Relaxed structures from a DFT study of Zr on Sc's site at the antiphase boundary on (111) in Al3Sc (Pm-3m)

They can include metastable forms and reference structures, such as a clean host or a free molecule. Learned potentials proposed many of the starting structures, and made any amorphous part.

A guest at one site (Al90Sc29Zr), relaxed in r2SCAN:
120
Lattice="8.6692 -5.0052 0 0 10.0104 0 -1.3245 -0.7647 23.8138" pbc="T T T"
Sc 5.72 -3.372 1.2
Al 1.385 -0.869 1.203
Al 4.274 -0.87 1.204
Al 7.164 -0.87 1.204
Al -0.06 1.634 1.203
Sc 2.829 1.633 1.2
Al 5.719 1.633 1.202
Al 1.384 4.136 1.204
Al 4.274 4.136 1.202
Al 7.164 4.136 1.203
Sc -0.06 6.639 1.2
Al 2.829 6.639 1.204
Sc 5.716 3.3 3.55
Al 7.159 -4.206 3.571
Sc 2.826 -1.705 3.555
Al 5.717 -1.709 3.571
Al 1.386 0.8 3.568
Al 4.269 0.799 3.57
Al 7.164 0.799 3.567
Sc -0.063 3.3 3.555
Al 2.826 3.298 3.57
Al 1.378 5.805 3.571
Al 4.274 5.805 3.567
Al -0.063 8.302 3.571
Al 4.272 -2.536 5.927
Al 7.173 -2.533 5.931
Sc -0.062 -0.036 5.944
Al 2.829 -0.037 5.93
Sc 5.718 -0.037 5.941
Al 1.383 2.468 5.93
Al 4.282 2.472 5.924
Al 7.161 2.468 5.922
Al -0.06 4.968 5.927
Sc 2.827 4.97 5.941
Al 5.718 4.968 5.922
Al 1.393 7.478 5.931
Sc 5.724 -3.375 8.303
Al 1.383 -0.862 8.301
Al 4.293 -0.864 8.299
Al 7.158 -0.869 8.3
Al -0.055 1.629 8.301
Sc 2.841 1.64 8.311
Al 5.722 1.619 8.28
Al 1.398 4.149 8.299
Al 4.263 4.146 8.28
Al 7.183 4.147 8.288
Sc -0.06 6.644 8.303
Al 2.826 6.633 8.3
Zr 5.74 3.314 10.541
Sc 2.851 -1.693 10.576
Sc -0.041 3.315 10.576
Al 1.399 0.808 10.722
Al 7.178 0.805 10.727
Al 4.286 5.814 10.727
Al 7.192 -4.191 10.782
Al 5.742 -1.695 10.776
Al 4.299 0.806 10.779
Al 2.847 3.32 10.779
Al 1.404 5.82 10.776
Al -0.033 8.323 10.782
Al 4.372 -2.488 13.082
Al 0.058 0.034 13.147
Al 2.932 0.018 13.084
Al 5.824 0.019 13.145
Al 1.482 2.53 13.084
Al 7.257 2.532 13.075
Al 0.031 5.03 13.082
Al 2.929 5.034 13.145
Al 5.821 5.019 13.075
Sc 7.265 -2.479 13.285
Sc 4.374 2.525 13.276
Sc 1.486 7.532 13.285
Al 5.826 -3.311 15.563
Al 1.506 -0.795 15.559
Sc 4.391 -0.806 15.552
Al 7.283 -0.795 15.559
Al 0.064 1.701 15.559
Al 2.937 1.696 15.557
Al 5.845 1.698 15.551
Sc 1.497 4.206 15.552
Al 4.393 4.213 15.551
Sc 7.283 4.205 15.552
Al 0.045 6.701 15.563
Al 2.953 6.705 15.559
Al 7.286 -4.134 17.929
Al 2.941 -1.64 17.926
Al 5.841 -1.635 17.928
Sc 1.508 0.871 17.915
Al 4.395 0.87 17.927
Sc 7.284 0.871 17.914
Al 0.051 3.367 17.926
Al 2.951 3.371 17.927
Al 5.83 3.366 17.922
Al 1.505 5.876 17.928
Sc 4.396 5.873 17.914
Al 0.062 8.377 17.929
Al 4.398 -2.463 20.285
Sc 7.288 -2.466 20.301
Al 0.06 0.035 20.288
Al 2.956 0.034 20.285
Al 5.839 0.035 20.288
Al 1.508 2.543 20.285
Sc 4.397 2.539 20.299
Al 7.287 2.542 20.284
Al 0.066 5.04 20.285
Al 2.949 5.039 20.288
Al 5.845 5.04 20.284
Sc 1.509 7.545 20.301
Al 5.84 -3.302 22.652
Al 1.506 -0.8 22.652
Sc 4.395 -0.8 22.655
Al 7.285 -0.799 22.652
Al 0.06 1.704 22.652
Al 2.95 1.703 22.651
Al 5.84 1.704 22.652
Sc 1.505 4.206 22.655
Al 4.395 4.205 22.652
Sc 7.285 4.206 22.655
Al 0.061 6.709 22.652
Al 2.951 6.709 22.652

A guest at one site (Al90Sc29Zr), relaxed in r2SCAN:
120
Lattice="8.6692 -5.0052 0 0 10.0104 0 -1.3245 -0.7647 23.8138" pbc="T T T"
Sc 5.72 -3.371 1.202
Al 1.386 -0.869 1.204
Al 4.274 -0.869 1.204
Al 7.165 -0.869 1.204
Al -0.06 1.635 1.204
Sc 2.83 1.634 1.199
Al 5.72 1.635 1.204
Al 1.384 4.136 1.204
Al 4.276 4.136 1.204
Al 7.164 4.136 1.205
Sc -0.059 6.639 1.202
Al 2.83 6.639 1.204
Al 7.159 -4.206 3.573
Sc 2.827 -1.703 3.559
Al 5.719 -1.708 3.572
Al 1.387 0.801 3.565
Al 4.269 0.801 3.568
Al 7.167 0.8 3.569
Sc -0.061 3.3 3.559
Al 2.828 3.297 3.568
Sc 5.715 3.3 3.559
Al 1.381 5.806 3.572
Al 4.276 5.807 3.569
Al -0.063 8.303 3.573
Al 4.271 -2.538 5.931
Al 7.173 -2.529 5.934
Sc -0.057 -0.033 5.944
Al 2.831 -0.044 5.924
Sc 5.718 -0.034 5.943
Al 1.378 2.474 5.924
Al 4.288 2.476 5.926
Al 7.165 2.472 5.931
Al -0.062 4.968 5.931
Sc 2.83 4.969 5.943
Al 5.724 4.969 5.931
Al 1.397 7.476 5.934
Sc 5.724 -3.369 8.307
Al 1.376 -0.869 8.304
Al 4.299 -0.862 8.305
Al 7.163 -0.867 8.303
Al -0.064 1.626 8.304
Zr 2.837 1.638 8.284
Al 5.73 1.625 8.304
Al 4.272 4.15 8.304
Al 7.182 4.147 8.302
Al 1.403 4.154 8.305
Sc -0.055 6.641 8.307
Al 2.831 6.637 8.303
Sc 2.85 -1.688 10.575
Sc -0.037 3.313 10.575
Sc 5.736 3.312 10.573
Al 1.397 0.807 10.719
Al 7.175 0.802 10.72
Al 4.282 5.812 10.72
Al 7.191 -4.191 10.775
Al 5.745 -1.686 10.773
Al 4.298 0.819 10.774
Al 2.858 3.313 10.774
Al 1.412 5.819 10.773
Al -0.034 8.323 10.775
Al 4.369 -2.481 13.078
Al 0.044 0.025 13.14
Al 2.923 0.018 13.073
Al 5.83 0.028 13.141
Al 1.477 2.522 13.073
Al 7.259 2.525 13.08
Al 0.036 5.024 13.078
Al 2.939 5.035 13.141
Al 5.816 5.024 13.08
Sc 7.26 -2.48 13.279
Sc 4.374 2.525 13.28
Sc 1.483 7.527 13.279
Sc 4.388 -0.801 15.547
Sc 1.5 4.201 15.547
Al 5.821 -3.312 15.557
Al 1.501 -0.797 15.553
Al 7.282 -0.796 15.554
Al 0.06 1.698 15.553
Al 2.93 1.692 15.552
Al 5.842 1.699 15.554
Al 4.393 4.21 15.554
Sc 7.278 4.202 15.552
Al 0.042 6.697 15.557
Al 2.951 6.704 15.554
Al 7.283 -4.135 17.926
Al 2.939 -1.64 17.922
Al 5.84 -1.635 17.926
Sc 1.505 0.869 17.91
Al 4.394 0.869 17.926
Sc 7.284 0.869 17.913
Al 0.05 3.365 17.922
Al 2.95 3.37 17.926
Al 5.83 3.366 17.923
Al 1.504 5.875 17.926
Sc 4.394 5.874 17.913
Al 0.061 8.374 17.926
Al 4.397 -2.462 20.283
Sc 7.287 -2.466 20.301
Al 0.059 0.034 20.287
Al 2.955 0.034 20.283
Al 5.838 0.034 20.287
Al 1.507 2.542 20.283
Sc 4.398 2.539 20.3
Al 7.287 2.542 20.284
Al 0.066 5.039 20.283
Al 2.948 5.039 20.287
Al 5.845 5.04 20.284
Sc 1.507 7.544 20.301
Al 5.84 -3.301 22.652
Al 1.506 -0.8 22.652
Sc 4.395 -0.799 22.655
Al 7.285 -0.8 22.653
Al 0.06 1.704 22.652
Al 2.951 1.704 22.652
Al 5.84 1.704 22.652
Sc 1.506 4.206 22.655
Al 4.395 4.205 22.652
Sc 7.285 4.206 22.655
Al 0.061 6.708 22.652
Al 2.95 6.709 22.653

A guest at one site (Al90Sc29Zr), relaxed in r2SCAN:
120
Lattice="8.6692 -5.0052 0 0 10.0104 0 -1.3245 -0.7647 23.8138" pbc="T T T"
Sc 5.72 -3.372 1.203
Al 1.383 -0.868 1.202
Al 4.274 -0.87 1.205
Al 7.165 -0.869 1.205
Al -0.06 1.632 1.202
Sc 2.829 1.633 1.202
Al 5.719 1.634 1.205
Al 1.384 4.136 1.205
Al 4.275 4.136 1.205
Al 7.165 4.137 1.202
Sc -0.06 6.639 1.203
Al 2.83 6.64 1.205
Al 7.154 -4.203 3.566
Sc 2.823 -1.703 3.558
Al 5.713 -1.71 3.575
Al 1.39 0.803 3.562
Al 4.269 0.803 3.574
Al 7.168 0.798 3.571
Sc -0.063 3.297 3.558
Al 2.83 3.296 3.574
Sc 5.72 3.302 3.559
Al 1.375 5.803 3.575
Al 4.275 5.809 3.571
Al -0.063 8.297 3.566
Al 4.272 -2.536 5.93
Al 7.167 -2.523 5.933
Zr -0.062 -0.036 5.945
Al 2.84 -0.037 5.929
Sc 5.718 -0.036 5.943
Al 1.388 2.478 5.929
Al 4.282 2.472 5.934
Al 7.157 2.459 5.929
Al -0.06 4.968 5.93
Sc 2.828 4.97 5.943
Al 5.707 4.969 5.929
Al 1.398 7.468 5.933
Sc 5.723 -3.371 8.305
Al 1.388 -0.871 8.308
Al 4.292 -0.863 8.298
Al 7.161 -0.865 8.301
Al -0.06 1.637 8.308
Sc 2.828 1.633 8.304
Al 5.715 1.627 8.301
Al 1.398 4.148 8.298
Al 4.267 4.136 8.301
Al 7.175 4.143 8.309
Sc -0.058 6.642 8.305
Al 2.832 6.634 8.301
Sc 2.85 -1.69 10.574
Sc -0.039 3.314 10.574
Sc 5.741 3.314 10.573
Al 1.398 0.807 10.723
Al 7.177 0.805 10.724
Al 4.286 5.812 10.724
Al 7.188 -4.191 10.775
Al 5.744 -1.691 10.774
Al 4.297 0.816 10.775
Al 2.855 3.314 10.775
Al 1.407 5.82 10.774
Al -0.036 8.32 10.775
Al 4.369 -2.48 13.079
Al 0.049 0.028 13.129
Al 2.928 0.019 13.08
Al 5.827 0.028 13.133
Al 1.481 2.526 13.08
Al 7.259 2.525 13.078
Al 0.037 5.024 13.079
Al 2.938 5.032 13.133
Al 5.816 5.024 13.078
Sc 7.263 -2.48 13.278
Sc 4.375 2.526 13.279
Sc 1.484 7.53 13.278
Sc 4.392 -0.801 15.548
Sc 1.502 4.204 15.548
Sc 7.282 4.204 15.546
Al 5.823 -3.312 15.555
Al 1.505 -0.795 15.552
Al 7.284 -0.794 15.552
Al 0.064 1.7 15.552
Al 2.933 1.694 15.554
Al 5.845 1.7 15.552
Al 4.395 4.211 15.552
Al 0.044 6.699 15.555
Al 2.955 6.705 15.552
Al 7.285 -4.134 17.925
Al 2.941 -1.639 17.922
Al 5.842 -1.634 17.925
Sc 1.507 0.87 17.912
Al 4.395 0.871 17.925
Sc 7.286 0.869 17.912
Al 0.051 3.366 17.922
Al 2.952 3.371 17.925
Al 5.831 3.367 17.922
Al 1.505 5.876 17.925
Sc 4.396 5.875 17.912
Al 0.062 8.376 17.925
Al 4.398 -2.462 20.284
Sc 7.288 -2.466 20.3
Al 0.06 0.035 20.287
Al 2.956 0.035 20.284
Al 5.839 0.034 20.287
Al 1.508 2.542 20.284
Sc 4.398 2.539 20.3
Al 7.288 2.542 20.283
Al 0.067 5.039 20.284
Al 2.949 5.04 20.287
Al 5.846 5.04 20.283
Sc 1.509 7.544 20.3
Al 5.84 -3.302 22.652
Al 1.506 -0.799 22.652
Sc 4.395 -0.799 22.657
Al 7.285 -0.8 22.652
Al 0.061 1.703 22.652
Al 2.951 1.704 22.652
Al 5.841 1.704 22.652
Sc 1.506 4.206 22.657
Al 4.396 4.206 22.652
Sc 7.285 4.206 22.654
Al 0.06 6.709 22.652
Al 2.95 6.709 22.652

A guest at one site (Al90Sc29Zr), relaxed in r2SCAN:
120
Lattice="8.6692 -5.0052 0 0 10.0104 0 -1.3245 -0.7647 23.8138" pbc="T T T"
Sc 5.719 -3.375 1.202
Al 1.385 -0.865 1.206
Al 4.278 -0.871 1.206
Al 7.16 -0.871 1.206
Al -0.057 1.631 1.206
Sc 2.833 1.635 1.201
Al 5.719 1.626 1.197
Al 1.384 4.14 1.206
Al 4.268 4.14 1.197
Al 7.17 4.14 1.198
Sc -0.063 6.641 1.202
Al 2.826 6.637 1.206
Al 7.164 -4.197 3.571
Sc 2.827 -1.705 3.556
Al 5.717 -1.708 3.571
Al 1.386 0.8 3.568
Al 4.263 0.791 3.571
Al 7.17 0.791 3.568
Sc -0.063 3.3 3.556
Al 2.817 3.297 3.571
Zr 5.716 3.3 3.554
Al 1.379 5.805 3.571
Al 4.27 5.814 3.568
Al -0.052 8.303 3.571
Al 4.276 -2.534 5.928
Al 7.169 -2.531 5.931
Sc -0.065 -0.038 5.941
Al 2.826 -0.035 5.928
Sc 5.718 -0.032 5.942
Al 1.383 2.465 5.928
Al 4.279 2.471 5.938
Al 7.167 2.466 5.935
Al -0.057 4.97 5.928
Sc 2.831 4.968 5.942
Al 5.719 4.973 5.935
Al 1.393 7.474 5.931
Sc 5.723 -3.37 8.305
Al 1.379 -0.865 8.302
Al 4.292 -0.859 8.299
Al 7.159 -0.865 8.302
Al -0.06 1.626 8.302
Sc 2.834 1.636 8.305
Al 5.72 1.632 8.304
Al 1.402 4.147 8.299
Al 4.273 4.138 8.304
Al 7.178 4.144 8.302
Sc -0.057 6.641 8.305
Al 2.83 6.632 8.302
Sc 2.851 -1.691 10.574
Sc -0.039 3.315 10.574
Sc 5.74 3.314 10.58
Al 1.396 0.806 10.723
Al 7.178 0.807 10.723
Al 4.288 5.813 10.723
Al 7.187 -4.19 10.775
Al 5.745 -1.69 10.775
Al 4.297 0.815 10.776
Al 2.855 3.314 10.776
Al 1.409 5.82 10.775
Al -0.035 8.319 10.775
Al 4.369 -2.48 13.079
Al 0.047 0.027 13.134
Al 2.926 0.018 13.079
Al 5.827 0.027 13.132
Al 1.479 2.525 13.079
Al 7.259 2.525 13.081
Al 0.037 5.024 13.079
Al 2.937 5.033 13.132
Al 5.816 5.024 13.081
Sc 7.263 -2.48 13.279
Sc 4.372 2.524 13.28
Sc 1.484 7.53 13.279
Sc 4.391 -0.801 15.548
Sc 1.502 4.204 15.548
Sc 7.281 4.204 15.549
Al 5.822 -3.312 15.555
Al 1.504 -0.794 15.553
Al 7.284 -0.794 15.553
Al 0.065 1.7 15.553
Al 2.932 1.693 15.556
Al 5.844 1.7 15.553
Al 4.394 4.211 15.553
Al 0.043 6.698 15.555
Al 2.954 6.705 15.553
Al 7.285 -4.134 17.926
Al 2.941 -1.64 17.922
Al 5.841 -1.635 17.926
Sc 1.506 0.87 17.912
Al 4.395 0.87 17.926
Sc 7.286 0.869 17.912
Al 0.051 3.367 17.922
Al 2.951 3.371 17.926
Al 5.831 3.367 17.922
Al 1.505 5.876 17.926
Sc 4.396 5.875 17.912
Al 0.062 8.376 17.926
Al 4.397 -2.463 20.283
Sc 7.288 -2.466 20.302
Al 0.061 0.035 20.287
Al 2.956 0.034 20.283
Al 5.838 0.034 20.287
Al 1.508 2.543 20.283
Sc 4.398 2.539 20.299
Al 7.287 2.543 20.283
Al 0.066 5.04 20.283
Al 2.949 5.039 20.287
Al 5.846 5.039 20.283
Sc 1.508 7.544 20.302
Al 2.952 1.704 22.65
Al 5.84 -3.302 22.653
Al 1.506 -0.798 22.653
Sc 4.395 -0.799 22.656
Al 7.285 -0.799 22.653
Al 0.061 1.703 22.653
Al 5.838 1.705 22.65
Sc 1.506 4.206 22.656
Al 4.396 4.203 22.65
Sc 7.285 4.206 22.656
Al 0.06 6.708 22.653
Al 2.951 6.709 22.653

A guest at one site (Al90Sc29Zr), relaxed in r2SCAN:
120
Lattice="8.6692 -5.0052 0 0 10.0104 0 -1.3245 -0.7647 23.8138" pbc="T T T"
Sc 5.719 -3.371 1.201
Al 8.599 -3.372 1.204
Al 4.279 -0.878 1.205
Al 7.164 -0.869 1.204
Zr 2.829 1.634 1.199
Al 5.729 1.634 1.204
Al 1.38 4.145 1.205
Al 4.28 4.144 1.204
Al 7.164 4.136 1.205
Sc -0.06 6.638 1.201
Al 2.829 6.639 1.204
Al 1.379 9.133 1.204
Al 7.159 -4.21 3.569
Sc 2.826 -1.702 3.554
Al 5.72 -1.706 3.569
Al 1.38 0.797 3.573
Al 4.274 0.797 3.577
Al 7.165 0.796 3.566
Sc -0.06 3.299 3.554
Al 2.827 3.303 3.577
Sc 5.713 3.299 3.554
Al 1.382 5.807 3.569
Al 4.272 5.807 3.566
Al -0.066 8.304 3.569
Al 4.272 -2.536 5.928
Al 7.174 -2.532 5.932
Sc -0.061 -0.035 5.942
Al 2.83 -0.033 5.931
Sc 5.718 -0.035 5.941
Al 1.386 2.467 5.931
Al 4.282 2.472 5.935
Al 7.162 2.47 5.928
Al -0.06 4.968 5.928
Sc 2.829 4.97 5.941
Al 5.72 4.967 5.928
Al 1.394 7.479 5.932
Sc 5.723 -3.369 8.304
Al 1.38 -0.865 8.303
Al 4.292 -0.859 8.3
Al 7.16 -0.866 8.302
Al -0.06 1.628 8.303
Sc 2.833 1.635 8.308
Al 5.72 1.628 8.302
Al 1.402 4.146 8.3
Al 4.27 4.14 8.302
Al 7.181 4.146 8.299
Sc -0.057 6.641 8.304
Al 2.83 6.634 8.302
Sc 2.851 -1.691 10.575
Sc -0.039 3.314 10.575
Sc 5.74 3.314 10.576
Al 1.396 0.806 10.723
Al 7.178 0.807 10.722
Al 4.288 5.813 10.722
Al 7.187 -4.19 10.775
Al 5.745 -1.691 10.775
Al 4.298 0.815 10.776
Al 2.855 3.314 10.776
Al 1.408 5.821 10.775
Al -0.035 8.319 10.775
Al 4.369 -2.481 13.08
Al 0.047 0.027 13.132
Al 2.926 0.019 13.08
Al 5.827 0.027 13.132
Al 1.48 2.525 13.08
Al 7.259 2.525 13.079
Al 0.036 5.024 13.08
Al 2.937 5.033 13.132
Al 5.816 5.024 13.079
Sc 7.263 -2.48 13.28
Sc 4.373 2.525 13.28
Sc 1.483 7.53 13.28
Sc 4.392 -0.801 15.548
Sc 1.502 4.204 15.548
Sc 7.281 4.204 15.548
Al 5.822 -3.312 15.556
Al 1.504 -0.794 15.553
Al 7.284 -0.794 15.554
Al 0.064 1.7 15.553
Al 2.934 1.694 15.556
Al 5.844 1.7 15.554
Al 4.394 4.211 15.554
Al 0.043 6.698 15.556
Al 2.954 6.705 15.554
Al 7.284 -4.134 17.926
Al 2.94 -1.639 17.922
Al 5.841 -1.635 17.926
Sc 1.506 0.87 17.912
Al 4.395 0.871 17.926
Sc 7.285 0.87 17.915
Al 0.051 3.366 17.922
Al 2.952 3.37 17.926
Al 5.831 3.366 17.922
Al 1.505 5.876 17.926
Sc 4.396 5.874 17.915
Al 0.062 8.376 17.926
Al 4.398 -2.462 20.285
Sc 7.288 -2.467 20.302
Al 0.061 0.035 20.285
Al 2.954 0.035 20.282
Al 5.839 0.034 20.288
Al 1.508 2.541 20.282
Sc 4.397 2.539 20.302
Al 7.287 2.543 20.285
Al 0.067 5.04 20.285
Al 2.949 5.04 20.288
Al 5.846 5.039 20.285
Sc 1.508 7.545 20.302
Al 1.506 -0.806 22.646
Al 0.055 1.707 22.646
Al 2.956 1.707 22.647
Al 5.84 -3.298 22.654
Sc 4.392 -0.798 22.657
Al 7.282 -0.801 22.654
Al 5.84 1.708 22.655
Sc 1.505 4.203 22.657
Al 4.399 4.204 22.655
Sc 7.288 4.208 22.656
Al 0.064 6.707 22.654
Al 2.947 6.707 22.654
